Relaxed structures: P21/c La2SiO5(100) on P3221 SiO2(10-11)

2 cells of La2SiO5(100) on 3 of SiO2(10-11), with [01-1] along [1-10-1]; the film is strained by −2.4% and −2.5% in the plane and +2.9% along its normal. The learned potential PET-MAD placed the film on the substrate, for up to three pairs of terminations. DFT then relaxed up to 6 Å on each side of the interface, with the rest of the substrate held and the rest of the film rigid, and the same atoms of each slab alone.

The interface (48 La, 228 O and 78 Si atoms), relaxed in r2SCAN+rVV10:
354
Lattice="-7.311 -6.8404 0 7.311 -6.8404 0 0 0 60.48" pbc="T T F"
O -4.094 -6.699 7.546
O 0.78 -6.699 7.546
O 5.654 -6.699 7.546
O -1.694 -8.196 7.693
O 3.18 -8.196 7.693
O 0.743 -1.355 7.693
Si -2.732 -6.988 8.157
Si 2.142 -6.988 8.157
Si 7.016 -6.988 8.157
O -3.172 -10.365 8.278
O 1.702 -10.365 8.278
O -0.735 -3.524 8.278
Si -1.994 -9.377 8.736
Si 2.88 -9.377 8.736
Si 0.443 -2.537 8.736
O 0.51 -12.634 8.891
O -1.927 -5.794 8.891
O 2.947 -5.794 8.891
Si 0.67 -11.102 9.284
O -0.741 -10.239 9.301
Si -1.767 -4.262 9.284
Si 3.107 -4.262 9.284
O -3.178 -3.399 9.301
O 1.696 -3.399 9.301
O -2.891 -8.199 9.735
O 1.983 -8.199 9.735
O -0.454 -1.358 9.735
O 1.455 -11.072 10.733
O -0.982 -4.232 10.733
O 3.892 -4.232 10.733
Si -3.702 -7.757 11.125
Si 1.172 -7.757 11.125
Si 6.046 -7.757 11.125
O -3.898 -6.143 11.104
O 0.976 -6.143 11.104
O 5.85 -6.143 11.104
O -5.158 -8.42 11.326
O -0.284 -8.42 11.326
O 4.59 -8.42 11.326
Si -4.792 -4.936 11.743
Si 0.082 -4.936 11.743
Si 4.956 -4.936 11.743
O -1.33 -10.636 12.322
O -2.744 -8.309 12.301
O 2.13 -8.309 12.301
O -3.767 -3.795 12.322
O 1.107 -3.795 12.322
O -0.307 -1.468 12.301
Si -1.305 -9.024 12.449
Si 3.569 -9.024 12.449
Si 1.132 -2.183 12.449
O -5.636 -5.576 12.959
O -0.762 -5.576 12.959
O 4.112 -5.576 12.959
O -0.762 -8.64 13.917
O 4.112 -8.64 13.917
O 1.675 -1.8 13.917
Si 1.132 -12.033 14.427
Si -1.305 -5.192 14.427
Si 3.569 -5.192 14.427
O -0.345 -12.648 14.622
O 1.107 -10.421 14.554
O -2.782 -5.807 14.622
O 2.092 -5.807 14.622
O -1.33 -3.581 14.554
O 3.544 -3.581 14.554
Si -4.701 -9.226 15.099
Si 0.173 -9.226 15.099
Si -2.264 -2.385 15.099
O -3.767 -8.031 15.644
O 1.107 -8.031 15.644
O 5.981 -8.031 15.644
O -5.219 -5.804 15.575
O -0.345 -5.804 15.575
O 4.529 -5.804 15.575
Si -3.742 -6.419 15.77
Si 1.132 -6.419 15.77
Si 6.006 -6.419 15.77
O -0.762 -9.812 16.28
O 4.112 -9.812 16.28
O 1.675 -2.971 16.28
O -0.762 -12.876 17.239
O -3.199 -6.035 17.239
O 1.675 -6.035 17.239
Si -1.305 -9.428 17.749
Si 3.569 -9.428 17.749
Si 1.132 -2.588 17.749
O -2.782 -10.043 17.944
O 2.092 -10.043 17.944
O -6.204 -7.816 17.875
O -1.33 -7.816 17.875
O 3.544 -7.816 17.875
O -0.345 -3.202 17.944
Si 0.173 -13.462 18.42
Si -2.264 -6.621 18.42
Si 2.61 -6.621 18.42
O -0.345 -10.04 18.897
O -2.782 -3.2 18.897
O 2.092 -3.2 18.897
O 1.107 -12.267 18.965
O -1.33 -5.426 18.965
O 3.544 -5.426 18.965
Si 1.132 -10.655 19.092
Si -1.305 -3.814 19.092
Si 3.569 -3.814 19.092
O -3.199 -7.207 19.602
O 1.675 -7.207 19.602
O 6.549 -7.207 19.602
O -3.199 -10.271 20.56
O 1.675 -10.271 20.56
O -0.762 -3.431 20.56
O -5.172 -7.796 21.11
Si -3.777 -6.982 21.066
Si 6.016 -6.931 21.13
Si 1.15 -6.829 21.071
O -0.313 -7.506 21.184
O 1.155 -5.203 21.211
O -3.994 -5.405 21.341
O 5.722 -5.356 21.342
O 4.659 -7.744 21.473
Si 2.43 -10.976 21.783
Si -2.391 -10.89 21.825
Si 0.144 -4.054 21.762
O -2.749 -7.578 22.16
O 2.135 -7.467 22.178
O -0.184 -0.514 22.234
O -1.318 -9.772 22.281
Si -1.249 -8.15 22.333
O 3.397 -9.85 22.378
Si 1.243 -1.238 22.426
Si 3.508 -8.242 22.507
O 0.967 -2.853 22.523
O -0.849 -4.892 22.728
O 1.318 -11.457 22.848
O 3.92 -4.41 23.078
O -5.192 -7.354 23.621
O -0.62 -7.746 23.749
O 3.81 -7.959 24.073
Si -1.598 -4.676 24.137
O -2.903 -5.672 24.232
O -1.822 -3.073 24.177
Si 1.005 -11.201 24.418
Si 3.34 -4.482 24.583
O -0.41 -11.914 24.749
O 1.027 -9.626 24.709
Si -4.291 -6.442 24.652
O 1.966 -5.326 24.722
Si 4.843 -8.725 25.081
Si -0.093 -8.497 25.098
O -5.14 -5.169 25.213
O 3.076 -3.056 25.263
O -0.614 -5.05 25.361
O 5.835 -7.425 25.454
O 4.421 -5.21 25.601
Si 5.924 -5.837 25.745
Si 0.802 -5.679 25.807
O -4.069 -7.418 25.926
O 0.662 -7.282 25.913
O -1.261 -9.102 25.964
Si -4.965 -8.802 26.222
O 0.788 -1.877 26.206
O 4.477 -9.38 26.479
O 1.211 -5.049 27.292
O -1.048 -12.559 27.365
O 1.239 -11.214 27.663
O -4.457 -9.175 27.798
La -3.719 -4.612 27.863
La -1.022 -1.416 27.922
La -1.333 -8.044 28.047
O -1.216 -5.712 28.127
La 3.759 -4.746 28.179
Si -0.093 -11.492 28.447
O -1.351 -10.436 28.632
O 0.92 -7.944 28.61
Si 0.087 -4.894 28.572
O 3.524 -6.97 28.675
O -6.325 -7.349 28.761
O -3.65 -6.926 28.803
O -0.432 -3.383 28.806
O 3.163 -9.579 28.905
Si -4.873 -7.974 28.917
Si 2.437 -8.158 29.044
O 0.181 -11.867 30.032
O 0.811 -5.185 30.009
O 5.908 -8.06 30.339
O -4.823 -8.566 30.428
O -3.177 -4.702 30.413
O 3.997 -4.651 30.377
O -1.405 -8.11 30.453
O 2.348 -8.152 30.714
La -1.374 -10.31 31.239
La -1.363 -3.459 31.152
La -3.175 -6.865 31.325
La -6.834 -7.145 31.446
La 4.151 -6.876 31.375
La 2.331 -10.514 31.526
La 0.454 -7.159 31.58
La 2.245 -3.761 31.717
O 0.442 -9.429 32.44
O -5.08 -5.903 32.368
O 0.407 -2.53 32.425
O 2.298 -5.944 32.538
O -1.422 -5.627 32.544
O 5.885 -5.649 32.546
O -3.068 -9.091 32.581
O 4.28 -9.103 32.57
O 2.785 -10.527 34.088
Si -3.471 -9.275 34.147
Si 3.84 -9.275 34.147
O 0.103 -7.049 34.072
Si -1.042 -5.876 34.125
Si 6.269 -5.876 34.125
O 2.785 -3.687 34.088
O 0.103 -0.209 34.072
O -0.202 -11.454 34.714
O -4.413 -8.09 34.749
O 2.898 -8.09 34.749
O -0.202 -4.613 34.714
La -5.165 -5.795 34.946
La 2.146 -5.795 34.946
La 0.638 -9.198 34.958
La 0.638 -2.357 34.958
O -2.22 -9.443 35.137
O -2.27 -6.162 35.113
O 5.042 -6.162 35.113
O -2.22 -2.603 35.137
O 1.352 -10.903 36.785
O -5.897 -7.345 36.808
O 1.414 -7.345 36.808
O 1.352 -4.062 36.785
La -1.499 -11.145 36.963
La -3.01 -7.706 36.974
La 4.301 -7.706 36.974
La -1.5 -4.304 36.963
O -0.656 -8.891 37.201
O -3.763 -5.413 37.168
O 3.548 -5.413 37.168
O -0.656 -2.051 37.201
Si 2.606 -11.069 37.772
O -3.648 -9.818 37.83
O 3.663 -9.818 37.83
Si 0.182 -7.628 37.793
O -0.962 -6.454 37.844
O 6.349 -6.454 37.844
Si 2.606 -4.229 37.772
Si 0.182 -0.788 37.793
O 2.228 -11.286 39.357
O -1.351 -10.966 39.43
O 0.578 -7.809 39.377
O 2.228 -4.446 39.357
O -1.35 -4.125 39.43
O 0.578 -0.968 39.377
O -3.167 -7.545 39.452
O 4.144 -7.545 39.452
La -3.192 -9.769 40.304
La 4.119 -9.769 40.304
La -1.333 -6.346 40.325
La 5.978 -6.346 40.325
La 0.471 -10.048 40.643
La 0.471 -3.208 40.643
La -4.982 -6.623 40.668
La 2.329 -6.623 40.668
O 0.486 -12.269 41.536
O -5.005 -8.85 41.517
O 2.306 -8.85 41.517
O 0.486 -5.429 41.536
O -1.439 -8.585 41.592
O -3.085 -5.109 41.615
O 4.226 -5.109 41.615
O -1.439 -1.744 41.592
O 0.103 -9.939 43.122
O -4.526 -6.577 43.139
O 2.785 -6.577 43.139
O 0.103 -3.098 43.122
Si -1.042 -8.765 43.175
Si -3.471 -5.325 43.198
Si 3.84 -5.325 43.198
Si -1.042 -1.925 43.175
O -0.202 -7.503 43.765
O -4.413 -4.139 43.8
O 2.898 -4.139 43.8
O -0.202 -0.662 43.765
La 0.638 -12.088 44.009
La -5.165 -8.684 43.997
La 2.146 -8.684 43.997
La 0.638 -5.247 44.009
O -2.27 -9.051 44.164
O -2.22 -5.493 44.188
O 5.091 -5.493 44.188
O -2.27 -2.211 44.164
O -5.959 -6.952 45.836
O 1.352 -6.952 45.836
O 1.414 -10.235 45.859
O 1.414 -3.395 45.859
La -3.01 -10.596 46.025
La -1.499 -7.194 46.013
La 5.811 -7.194 46.013
La -3.01 -3.756 46.025
O -3.763 -8.303 46.219
O 3.548 -8.303 46.219
O -0.656 -11.781 46.252
O -0.656 -4.941 46.252
Si 0.182 -10.518 46.844
Si -4.705 -7.118 46.823
Si 2.606 -7.118 46.823
Si 0.182 -3.678 46.844
O -0.962 -9.343 46.895
O -3.648 -5.867 46.881
O 3.663 -5.867 46.881
O -0.962 -2.503 46.895
O 0.587 -10.712 48.414
O -5.111 -7.327 48.394
O 2.2 -7.327 48.394
O 0.587 -3.871 48.414
O -3.207 -10.422 48.488
O -1.338 -7.009 48.469
O 5.973 -7.009 48.469
O -3.207 -3.581 48.488
La -1.402 -9.235 49.365
La -3.145 -5.814 49.35
La 4.166 -5.814 49.35
La -1.402 -2.394 49.365
La 0.459 -12.917 49.709
La 2.314 -9.492 49.728
La 0.459 -6.077 49.709
La 2.314 -2.651 49.728
O -1.276 -11.359 50.624
O 0.415 -8.367 50.588
O -3.256 -7.923 50.642
O 4.055 -7.923 50.642
O -4.956 -4.96 50.587
O 2.355 -4.96 50.587
O -1.276 -4.519 50.624
O 0.415 -1.527 50.588
O 0.001 -12.945 52.164
O 2.78 -9.523 52.172
O 0.001 -6.104 52.164
O 2.78 -2.683 52.172
Si -1.012 -11.642 52.262
Si -3.522 -8.216 52.276
Si 3.789 -8.216 52.276
Si -1.012 -4.802 52.262
O 0.036 -10.586 52.94
O -2.079 -8.432 52.92
O 5.232 -8.432 52.92
La 0.261 -8.308 52.884
O -2.458 -5.014 52.902
O 4.853 -5.014 52.902
La -4.798 -4.891 52.88
La 2.513 -4.891 52.88
O 0.036 -3.746 52.94
La 0.26 -1.467 52.884
O -4.571 -7.167 52.963
O 2.74 -7.167 52.963

The strained slab of P21/c La2SiO5(100) alone (48 La, 120 O and 24 Si atoms), relaxed in r2SCAN+rVV10:
192
Lattice="-7.311 -6.8404 0 7.311 -6.8404 0 0 0 38.4" pbc="T T F"
O -0.901 -12.644 6.719
O 1.596 -11.389 6.746
O -3.61 -9.219 6.693
O 3.701 -9.218 6.692
O 1.2 -7.973 6.736
O -0.902 -5.804 6.719
O 1.595 -4.549 6.745
O 1.2 -1.133 6.736
La -1.139 -8.087 6.813
La -3.373 -4.66 6.819
La 3.937 -4.661 6.819
La -1.139 -1.246 6.813
Si 0.155 -11.593 7.406
Si -4.669 -8.179 7.393
Si 2.642 -8.179 7.392
Si 0.155 -4.753 7.406
O -0.875 -10.296 7.5
O -3.646 -6.875 7.493
O 3.666 -6.875 7.492
O -0.875 -3.456 7.5
O 0.415 -11.877 9.043
O -4.925 -8.475 9.028
O 2.387 -8.475 9.027
O 0.415 -5.037 9.043
O -1.287 -8.04 9.107
O 6.024 -8.04 9.107
O -3.223 -4.606 9.11
O 4.088 -4.606 9.11
La -1.332 -10.321 9.97
La -3.181 -6.904 9.951
La 4.13 -6.904 9.95
La -1.331 -3.481 9.97
La 2.283 -10.581 10.343
La -6.785 -7.161 10.323
La 0.526 -7.161 10.323
La 2.283 -3.74 10.343
O 0.46 -9.388 11.202
O -4.966 -5.976 11.182
O 2.345 -5.976 11.182
O 0.46 -2.548 11.203
O -3.072 -9.068 11.286
O 4.239 -9.068 11.286
O -1.453 -5.685 11.263
O 5.858 -5.685 11.263
O 2.779 -10.531 12.805
O 0.096 -7.053 12.788
Si -1.049 -5.879 12.841
Si 6.262 -5.879 12.841
O 2.779 -3.69 12.805
O 0.096 -0.212 12.788
Si -3.478 -9.279 12.864
Si 3.833 -9.279 12.864
O -0.209 -11.457 13.431
O -0.209 -4.617 13.431
O -4.42 -8.094 13.466
O 2.891 -8.094 13.466
La 0.631 -9.201 13.675
La -5.172 -5.798 13.663
La 2.139 -5.798 13.663
La 0.631 -2.361 13.675
O -2.277 -6.165 13.83
O 5.035 -6.165 13.83
O -2.227 -9.447 13.854
O -2.227 -2.607 13.854
O 1.345 -10.906 15.502
O -5.904 -7.349 15.525
O 1.407 -7.349 15.525
O 1.345 -4.066 15.502
La -1.506 -11.148 15.68
La -3.017 -7.71 15.691
La 4.294 -7.71 15.691
La -1.506 -4.308 15.68
O -0.663 -8.895 15.918
O -3.77 -5.417 15.885
O 3.541 -5.417 15.885
O -0.663 -2.054 15.918
Si 2.599 -11.072 16.489
O -3.655 -9.821 16.547
O 3.656 -9.821 16.547
Si 0.176 -7.632 16.51
Si 2.599 -4.232 16.489
Si 0.176 -0.791 16.51
O -0.969 -6.457 16.561
O 6.342 -6.457 16.561
O 2.221 -11.289 18.074
O -1.357 -10.969 18.147
O 0.571 -7.812 18.094
O 2.221 -4.449 18.074
O -1.357 -4.129 18.147
O 0.571 -0.972 18.094
O -3.174 -7.549 18.169
O 4.137 -7.549 18.169
La -3.199 -9.773 19.021
La 4.112 -9.773 19.021
La -1.34 -6.35 19.042
La 5.971 -6.35 19.042
La 0.464 -10.052 19.36
La -4.989 -6.626 19.385
La 2.322 -6.626 19.385
La 0.464 -3.211 19.36
O -5.012 -8.853 20.234
O 2.299 -8.853 20.234
O 0.48 -12.273 20.253
O -1.446 -8.588 20.309
O 0.48 -5.432 20.253
O -3.092 -5.112 20.332
O 4.219 -5.112 20.332
O -1.446 -1.748 20.309
O 0.096 -9.942 21.839
O 0.096 -3.102 21.839
Si -1.049 -8.769 21.892
O -4.533 -6.58 21.856
O 2.778 -6.58 21.856
Si -3.478 -5.328 21.915
Si 3.833 -5.328 21.915
Si -1.049 -1.928 21.892
O -0.209 -7.506 22.482
O -4.42 -4.143 22.517
O 2.891 -4.143 22.517
O -0.209 -0.666 22.482
La 0.631 -12.091 22.726
La -5.172 -8.688 22.713
La 2.139 -8.688 22.713
La 0.631 -5.25 22.726
O -2.277 -9.055 22.881
O -2.227 -5.496 22.905
O 5.084 -5.496 22.905
O -2.277 -2.214 22.881
O 1.407 -10.239 24.576
O -5.966 -6.955 24.553
O 1.345 -6.955 24.553
O 1.407 -3.398 24.576
La -3.017 -10.599 24.742
La -1.506 -7.197 24.73
La 5.805 -7.197 24.73
La -3.017 -3.759 24.742
O -3.77 -8.307 24.936
O 3.541 -8.307 24.936
O -0.663 -11.784 24.969
O -0.663 -4.944 24.969
Si -4.712 -7.122 25.54
Si 2.599 -7.122 25.54
Si 0.176 -10.521 25.561
O -0.969 -9.347 25.612
O -3.655 -5.87 25.598
O 3.656 -5.87 25.598
Si 0.176 -3.681 25.561
O -0.969 -2.506 25.612
O 0.58 -10.715 27.131
O -5.118 -7.33 27.111
O 2.193 -7.33 27.111
O 0.58 -3.875 27.131
O -3.214 -10.425 27.205
O -1.345 -7.012 27.186
O 5.966 -7.012 27.186
O -3.214 -3.585 27.205
La -1.409 -9.238 28.082
La -3.152 -5.817 28.067
La 4.159 -5.817 28.067
La -1.409 -2.398 28.082
La 0.452 -12.921 28.426
La 2.307 -9.495 28.445
La 0.452 -6.08 28.426
La 2.307 -2.655 28.445
O -1.283 -11.363 29.341
O 0.408 -8.37 29.305
O -4.963 -4.963 29.304
O 2.348 -4.963 29.304
O -1.282 -4.522 29.341
O 0.408 -1.53 29.305
O -3.263 -7.926 29.359
O 4.048 -7.926 29.359
O -0.006 -12.948 30.881
O 2.773 -9.526 30.889
O -0.006 -6.108 30.881
O 2.773 -2.686 30.889
Si -1.019 -11.646 30.978
Si -3.529 -8.22 30.993
Si 3.782 -8.22 30.993
Si -1.019 -4.805 30.978
O -2.086 -8.436 31.637
O 5.226 -8.436 31.637
La 0.254 -8.311 31.601
O -2.465 -5.018 31.619
O 4.846 -5.018 31.619
La -4.805 -4.894 31.597
La 2.506 -4.894 31.597
La 0.254 -1.471 31.601
O 0.029 -10.59 31.657
O -4.578 -7.171 31.68
O 2.733 -7.171 31.68
O 0.029 -3.749 31.657

The interface (48 La, 228 O and 78 Si atoms), relaxed in r2SCAN+rVV10:
354
Lattice="-7.311 -6.8404 0 7.311 -6.8404 0 0 0 61.44" pbc="T T F"
O -0.618 -11.086 6.845
O -3.055 -4.245 6.845
O 1.819 -4.245 6.845
Si -1.241 -10.576 8.138
Si -3.678 -3.736 8.138
Si 1.196 -3.736 8.138
O -1.223 -8.845 8.337
O 3.651 -8.845 8.337
O 1.214 -2.004 8.337
O -2.802 -10.886 8.525
O 2.072 -10.886 8.525
O -0.365 -4.046 8.525
Si -1.845 -7.809 9.3
Si 3.029 -7.809 9.3
Si 0.592 -0.969 9.3
O -6.16 -6.359 9.396
O -1.286 -6.359 9.396
O 3.588 -6.359 9.396
O -0.416 -11.012 9.533
O -2.853 -4.172 9.533
O 2.021 -4.172 9.533
Si 1.095 -11.535 9.587
Si -1.342 -4.695 9.587
Si 3.532 -4.695 9.587
O -3.141 -8.167 10.142
O 1.733 -8.167 10.142
O -0.704 -1.326 10.142
O 1.631 -11.27 11.094
O -0.806 -4.429 11.094
O 4.068 -4.429 11.094
Si -3.751 -7.775 11.616
Si 1.123 -7.775 11.616
Si 5.997 -7.775 11.616
O -5.261 -8.377 11.711
O -0.387 -8.377 11.711
O 4.487 -8.377 11.711
O -3.767 -6.181 11.719
O 1.107 -6.181 11.719
O 5.981 -6.181 11.719
Si -4.716 -4.979 12.245
Si 0.158 -4.979 12.245
Si 5.032 -4.979 12.245
O -2.799 -8.429 12.732
O 2.075 -8.429 12.732
O -0.362 -1.588 12.732
O -1.33 -10.636 12.791
O -3.767 -3.795 12.791
O 1.107 -3.795 12.791
Si -1.305 -9.024 12.917
Si 3.569 -9.024 12.917
Si 1.132 -2.183 12.917
O -5.636 -5.576 13.427
O -0.762 -5.576 13.427
O 4.112 -5.576 13.427
O -0.762 -8.64 14.386
O 4.112 -8.64 14.386
O 1.675 -1.8 14.386
Si 1.132 -12.033 14.896
Si -1.305 -5.192 14.896
Si 3.569 -5.192 14.896
O 1.107 -10.421 15.022
O -1.33 -3.581 15.022
O 3.544 -3.581 15.022
O -0.345 -12.648 15.091
O -2.782 -5.807 15.091
O 2.092 -5.807 15.091
Si -4.701 -9.226 15.567
Si 0.173 -9.226 15.567
Si -2.264 -2.385 15.567
O -5.219 -5.804 16.044
O -0.345 -5.804 16.044
O 4.529 -5.804 16.044
O -3.767 -8.031 16.112
O 1.107 -8.031 16.112
O 5.981 -8.031 16.112
Si -3.742 -6.419 16.239
Si 1.132 -6.419 16.239
Si 6.006 -6.419 16.239
O -0.762 -9.812 16.749
O 4.112 -9.812 16.749
O 1.675 -2.971 16.749
O -0.762 -12.876 17.707
O -3.199 -6.035 17.707
O 1.675 -6.035 17.707
Si -1.305 -9.428 18.217
Si 3.569 -9.428 18.217
Si 1.132 -2.588 18.217
O -6.204 -7.816 18.344
O -1.33 -7.816 18.344
O 3.544 -7.816 18.344
O -2.782 -10.043 18.412
O 2.092 -10.043 18.412
O -0.345 -3.202 18.412
Si 0.173 -13.462 18.889
Si -2.264 -6.621 18.889
Si 2.61 -6.621 18.889
O 1.107 -12.267 19.434
O -0.345 -10.04 19.365
O -1.33 -5.426 19.434
O 3.544 -5.426 19.434
O -2.782 -3.2 19.365
O 2.092 -3.2 19.365
Si 1.132 -10.655 19.56
Si -1.305 -3.814 19.56
Si 3.569 -3.814 19.56
O -3.199 -7.207 20.07
O 1.675 -7.207 20.07
O 6.549 -7.207 20.07
O -3.199 -10.271 21.029
O 1.675 -10.271 21.029
O -0.762 -3.431 21.029
Si 5.904 -6.756 21.449
O -5.35 -7.39 21.469
Si -3.84 -6.793 21.493
Si 1.102 -6.788 21.527
O -1.25 -12.012 21.606
O 4.429 -7.345 21.568
O 1.122 -5.184 21.61
O -0.438 -7.292 21.731
O -3.899 -5.236 21.839
Si -2.193 -10.806 22.178
Si 0.204 -4.006 22.205
Si 2.517 -10.783 22.33
O -1.257 -9.58 22.637
O 3.583 -9.609 22.619
O 1.182 -2.771 22.56
O 2.05 -7.433 22.668
Si 1.137 -1.201 22.698
O -0.493 -0.682 22.694
Si 3.543 -8.015 22.779
O -2.947 -7.499 22.817
Si -1.205 -8.011 22.967
O 4.235 -4.564 23.337
O -0.672 -4.447 23.461
O 1.605 -11.108 23.61
O -5.41 -7.529 24.01
O 4.383 -7.638 24.103
Si -3.854 -7.726 24.431
Si 5.959 -7.652 24.391
O -0.668 -7.606 24.39
O -3.489 -9.223 24.74
O 2.141 -4.503 24.72
Si 3.671 -4.034 24.793
O -0.76 -2.21 24.806
O 6.516 -6.3 24.9
Si -1.017 -3.839 24.954
Si 1.351 -10.632 25.213
O 1.46 -9.011 25.187
O -2.56 -4.12 25.215
O -3.359 -6.581 25.348
O -0.099 -10.962 25.789
Si 0.378 -7.879 25.798
O 4.709 -4.585 25.842
O 1.31 -6.573 25.991
O 2.435 -11.388 26.115
O -0.085 -4.403 26.086
Si -1.176 -12.122 26.201
Si -3.366 -5.153 26.225
Si 1.456 -4.951 26.196
O 2.385 -4.281 27.237
O 6.058 -6.144 27.472
O -2.82 -5.364 27.654
O 0.354 -7.341 29.374
O 0.753 -10.823 29.478
O -1.695 -9.526 29.49
La 5.341 -7.263 29.525
La 3.13 -3.898 29.522
O -1.723 -2.762 29.535
La -2.079 -7.214 29.554
O 2.876 -6.18 29.618
La -4.127 -3.936 29.56
O -4.583 -6.152 29.726
O 0.765 -4.07 29.732
O 0.325 -0.723 29.723
Si -0.671 -10.605 30.183
O 2.759 -8.551 30.179
Si 1.757 -7.237 30.158
O -1.721 -11.878 30.294
O -4.457 -8.521 30.311
Si -5.557 -7.288 30.349
Si -0.7 -3.791 30.292
O -1.732 -5.082 30.399
O -0.386 -10.332 31.812
O 1.428 -7.016 31.782
O -2.152 -7.366 31.899
O 5.142 -7.345 31.92
O -4.069 -3.916 31.907
O 3.242 -3.935 31.946
O -0.481 -3.48 31.918
O -5.79 -7.027 31.977
La 3.272 -8.496 32.735
La 5.119 -5.077 32.75
La -4.014 -8.53 32.821
La -2.203 -5.078 32.822
La 1.428 -11.648 33.137
La 1.417 -4.811 33.103
La -0.356 -8.242 33.157
La -0.362 -1.382 33.168
O -0.402 -12.812 34.007
O 1.487 -9.423 34.013
O -0.389 -6.008 34.002
O 1.47 -2.607 34.023
O -2.285 -9.759 34.106
O -3.916 -6.296 34.09
O 3.374 -6.297 34.074
O -2.329 -2.897 34.113
O 1.839 -11.763 35.607
O -0.844 -8.285 35.624
O 1.839 -4.923 35.607
O -0.844 -1.444 35.624
Si -1.899 -9.537 35.683
Si -4.327 -6.096 35.66
Si 2.984 -6.096 35.66
Si -1.899 -2.696 35.683
O -5.168 -7.358 36.25
O 2.143 -7.358 36.25
O -0.957 -10.722 36.285
O -0.957 -3.881 36.285
La -0.205 -13.017 36.482
La 1.303 -9.614 36.494
La -0.205 -6.177 36.482
La 1.303 -2.774 36.494
O -3.1 -5.81 36.649
O 4.211 -5.81 36.649
O -3.149 -9.369 36.673
O 4.162 -9.369 36.673
O 0.528 -11.467 38.344
O 0.589 -7.909 38.321
O 0.528 -4.626 38.344
O 0.589 -1.069 38.321
La -2.36 -11.106 38.51
La -3.87 -7.667 38.499
La 3.441 -7.667 38.499
La -2.36 -4.265 38.51
O 2.597 -9.921 38.737
O -1.607 -6.558 38.704
O 5.704 -6.558 38.704
O 2.597 -3.08 38.737
Si 1.759 -11.184 39.329
Si -0.665 -7.743 39.308
Si 1.759 -4.343 39.329
Si -0.665 -0.903 39.308
O -1.722 -8.994 39.366
O -4.408 -5.518 39.38
O 2.903 -5.518 39.38
O -1.722 -2.154 39.366
O 1.364 -11.003 40.913
O -0.286 -7.526 40.893
O 1.364 -4.163 40.913
O -0.286 -0.686 40.893
O -2.203 -11.267 40.988
O -4.019 -7.846 40.966
O 3.292 -7.846 40.966
O -2.203 -4.426 40.988
La -2.178 -9.043 41.84
La -2.178 -2.202 41.84
La -4.036 -5.625 41.861
La 3.275 -5.625 41.861
La -0.388 -12.189 42.204
La 1.47 -8.764 42.179
La -0.388 -5.349 42.204
La 1.47 -1.923 42.179
O 3.38 -10.227 43.128
O -0.364 -9.962 43.053
O -5.856 -6.543 43.072
O 1.455 -6.543 43.072
O 3.38 -3.387 43.128
O -0.364 -3.122 43.053
O -2.284 -6.863 43.151
O 5.027 -6.863 43.151
O -0.844 -12.235 44.675
Si 2.984 -10.047 44.711
O 1.839 -8.873 44.658
Si -1.899 -6.647 44.734
Si 5.412 -6.647 44.734
O -0.844 -5.395 44.675
Si 2.984 -3.206 44.711
O 1.839 -2.033 44.658
O 2.143 -11.309 45.301
O -0.956 -7.832 45.336
O 2.143 -4.469 45.301
O -0.957 -0.992 45.336
La -0.205 -10.127 45.532
La -6.008 -6.724 45.545
La 1.303 -6.724 45.545
La -0.205 -3.287 45.532
O -3.1 -9.761 45.7
O -3.149 -6.479 45.724
O 4.162 -6.479 45.724
O -3.1 -2.92 45.7
O 0.589 -11.86 47.372
O 0.528 -8.577 47.395
O 0.589 -5.02 47.372
O 0.528 -1.737 47.395
La -3.87 -4.778 47.549
La 3.441 -4.778 47.549
La -2.36 -8.216 47.561
La 4.951 -8.216 47.561
O -1.607 -10.509 47.755
O -4.714 -7.031 47.788
O 2.597 -7.031 47.788
O -1.607 -3.668 47.755
Si -0.665 -11.694 48.359
O -4.408 -9.469 48.431
O 2.903 -9.469 48.431
Si -5.552 -8.294 48.38
Si 1.759 -8.294 48.38
O -1.722 -6.105 48.417
O 5.589 -6.105 48.417
Si -0.665 -4.854 48.359
O -0.259 -11.485 49.93
O -0.259 -4.645 49.93
O -2.162 -8.39 50.024
O 5.149 -8.39 50.024
O -5.957 -8.1 49.95
O 1.354 -8.1 49.95
O -4.032 -4.963 50.005
O 3.28 -4.963 50.005
La -3.967 -9.577 50.901
La 3.344 -9.577 50.901
La -2.225 -6.158 50.886
La 5.086 -6.158 50.886
La -5.829 -5.895 51.245
La 1.482 -5.895 51.245
La -0.373 -9.32 51.264
La -0.373 -2.48 51.264
O 1.526 -10.445 52.124
O -0.414 -7.012 52.123
O 6.897 -7.012 52.123
O 1.526 -3.605 52.124
O -2.114 -10.889 52.178
O -4.094 -7.453 52.16
O 3.217 -7.453 52.16
O -2.114 -4.049 52.178
O -0.838 -9.289 53.708
O -5.371 -5.867 53.7
O 1.94 -5.867 53.7
O -0.838 -2.449 53.708
Si -1.848 -10.596 53.812
Si -4.357 -7.17 53.797
Si 2.954 -7.17 53.797
Si -1.848 -3.755 53.812
La 1.681 -10.504 54.42
La -0.571 -7.081 54.416
La 6.74 -7.081 54.416
O -2.912 -6.957 54.438
O 4.399 -6.957 54.438
La 1.681 -3.664 54.42
O -0.799 -11.645 54.499
O -3.291 -10.38 54.456
O -5.405 -8.226 54.476
O 1.906 -8.226 54.476
O -0.799 -4.804 54.499
O -3.291 -3.539 54.456
